Relaxed structures: Sr2FeAlO6

One point defect at a time was put into Sr2FeAlO6: O vacancy (next to 1 Al and 1 Fe); Al vacancy; Sr vacancy. The perfect cell has 40 atoms. Its lattice was held, and the atoms relaxed.

A neutral O vacancy (next to 1 Al and 1 Fe) in Sr2FeAlO6 (P4/mmm), 40-atom cell, spin-polarized, relaxed in PBEsol:
{"group": "I4mm", "cell": {"a": 7.529, "c": 15.172}, "sites": [["Al", "2a", 0, 0, 0.5115], ["Al", "2a", 0, 0, 0.9976], ["Al", "4b", 0, 0.5, 0.4989], ["Fe", "2a", 0, 0, 0.2389], ["Fe", "2a", 0, 0, 0.751], ["Fe", "4b", 0, 0.5, 0.2514], ["O", "2a", 0, 0, 0.1254], ["O", "2a", 0, 0, 0.6303], ["O", "2a", 0, 0, 0.8713], ["O", "4b", 0, 0.5, 0.1304], ["O", "4b", 0, 0.5, 0.3697], ["O", "8d", 0, 0.2399, 0.257], ["O", "8d", 0, 0.2444, 0.4934], ["O", "8d", 0, 0.2502, 0.7497], ["O", "8d", 0, 0.251, 0.0009], ["Sr", "8c", 0.2433, 0.2433, 0.8781], ["Sr", "8c", 0.2487, 0.2487, 0.6217]]}

A neutral Al vacancy in Sr2FeAlO6 (P4/mmm), 40-atom cell, spin-polarized, relaxed in PBEsol:
{"group": "I4/mmm", "cell": {"a": 7.529, "c": 15.172}, "sites": [["Al", "2a", 0, 0, 0], ["Al", "4c", 0, 0.5, 0], ["Fe", "4d", 0, 0.5, 0.25], ["Fe", "4e", 0, 0, 0.2454], ["O", "4e", 0, 0, 0.125], ["O", "4e", 0, 0, 0.3588], ["O", "8g", 0, 0.5, 0.1305], ["O", "8i", 0, 0.251, 0], ["O", "8j", 0, 0.2599, 0.5], ["O", "16n", 0, 0.2513, 0.246], ["Sr", "16m", 0.2413, 0.2413, 0.3792]]}

A neutral Sr vacancy in Sr2FeAlO6 (P4/mmm), 40-atom cell, spin-polarized, relaxed in PBEsol:
{"group": "I4mm", "cell": {"a": 7.529, "c": 15.172}, "sites": [["Al", "8c", 0.2464, 0.2464, 0.2482], ["Fe", "8c", 0.2464, 0.2464, 0.0024], ["O", "8c", 0.2459, 0.2459, 0.6199], ["O", "8c", 0.2483, 0.2483, 0.8807], ["O", "8d", 0, 0.2494, 0.4987], ["O", "8d", 0, 0.2495, 0.749], ["O", "8d", 0, 0.2553, 0.9978], ["O", "8d", 0, 0.2556, 0.2531], ["Sr", "2a", 0, 0, 0.3723], ["Sr", "2a", 0, 0, 0.625], ["Sr", "2a", 0, 0, 0.874], ["Sr", "4b", 0, 0.5, 0.1269], ["Sr", "4b", 0, 0.5, 0.3744]]}
